Relaxed point defects in HgTiO3 (C2/m)

Each is one defect in a periodic cell, named by the atoms that it adds and removes. Nearby atoms may have rearranged, and its site needn't be the most stable one. Unless it was free, the lattice is the bulk crystal's, which may come from another functional.

One O vacancy (Hg16O47Ti16, charge +2), loosely relaxed in r2SCAN:
79
Lattice="0.4096 -8.1642 -6.8624 -0.4096 -8.1642 6.8624 -9.0424 0 -6.8617" pbc="T T T"
O -7.734 -9.081 -10.926
O -5.354 -8.134 -10.022
O -7.787 -5.717 -8.597
O -7.913 -10.758 -8.541
Hg -6.609 -8.214 -8.404
O -5.842 -12.373 -7.106
O -1.088 -8.032 -7.124
O -5.778 -4.195 -7.106
Hg -8.817 -14.169 -6.884
Hg -4.294 -6.427 -6.933
Hg -8.997 -5.911 -6.907
Hg -4.313 -9.882 -6.782
O -7.55 -8.213 -6.632
Hg -6.773 -4.17 -5.36
Hg -6.786 -12.244 -5.338
Hg -1.989 -8.13 -5.311
O -5.648 -14.942 -5.24
O -0.76 -10.648 -5.151
O -5.394 -6.745 -5.24
O -5.542 -1.645 -5.178
O -5.499 -9.691 -5.139
O -0.119 -6.133 -4.999
Ti -6.729 -0.244 -5.017
Ti -2.213 -12.229 -4.907
Ti -6.907 -8.111 -4.907
Ti -2.299 -3.962 -4.864
O -3.318 -13.678 -4.463
O -7.978 -6.723 -4.324
O -3.136 -5.512 -4.311
O -3.387 -2.752 -4.169
O -3.343 -11.009 -4.088
O -8.038 -9.405 -4.117
O -8.006 -3.957 -3.762
O -8.008 -12.251 -3.71
O -3.264 -8.192 -3.711
Ti -4.52 -14.626 -3.484
Ti -4.482 -6.46 -3.473
Ti -9.224 -10.54 -3.419
Ti 0.195 -10.451 -3.424
Ti -4.525 -9.82 -3.421
Ti 0.052 -5.65 -3.257
Ti -4.535 -1.62 -3.254
O -1.043 -12.223 -3.172
O -5.749 -8.09 -3.155
O -1.106 -4.124 -3.141
O -5.719 -13.46 -2.822
O -5.68 -5.265 -2.812
O -1.061 -9.483 -2.591
O -5.806 -10.783 -2.517
O -1.067 -6.814 -2.519
O -5.792 -2.632 -2.514
Ti -6.824 -12.221 -1.99
Ti -6.868 -4.085 -1.987
Ti -2.189 -8.189 -1.887
O -3.571 -14.761 -1.765
O -8.303 -5.519 -1.761
O -3.62 -6.655 -1.666
O -8.392 -10.914 -1.646
O -3.606 -9.588 -1.618
Hg -7.009 -8.241 -1.582
O -3.587 -1.382 -1.608
Hg -2.228 -12.248 -1.535
Hg -2.343 -4.038 -1.51
O -1.473 -8.193 -0.174
Hg -0.001 -10.535 0.002
Hg -4.735 -10.065 0.008
Hg -4.845 -6.412 -0.042
Hg -0.053 -2.375 0.021
O -3.198 -12.211 0.222
O -7.973 -8.352 0.189
O -3.279 -3.85 0.231
Hg -2.473 -8.15 1.54
O -1.112 -5.426 1.584
O -1.097 -10.922 1.693
O -3.72 -8.167 3.125
Ti -0.208 -5.695 3.348
O -1.409 -6.831 4.091
O -1.473 -9.524 4.218
Ti -2.5 -8.109 4.867
